Relaxed surfaces of BTi3N2Pd2Au (P-3m1)

Miller indices refer to the conventional cell with roughly a = 2.9 Å, c = 28.5 Å. A slab's termination, or an adsorbate's site, needn't be the most stable one. Unless it was free, the lattice is the bulk crystal's, which may come from another functional.

A (0001) slab (2 Au, 2 B, 4 N, 4 Pd and 6 Ti atoms), relaxed in r2SCAN:
18
Lattice="2.9496 0 0 -1.4748 2.5544 0 0 0 40.8692" pbc="T T F"
Au 1.475 0.851 7.33
Pd 0 0 9.575
Pd 0 1.703 11.807
Ti 1.475 0.851 13.876
N 0 0 15.056
Ti 0 1.703 16.275
N 1.475 0.851 17.514
Ti 0 0 18.801
B 0 1.703 20.391
B 1.475 0.851 20.479
Ti 0 0 22.068
N 0 1.703 23.355
Ti 1.475 0.851 24.594
N 0 0 25.814
Ti 0 1.703 26.993
Pd 1.475 0.851 29.062
Pd 0 0 31.294
Au 0 1.703 33.539
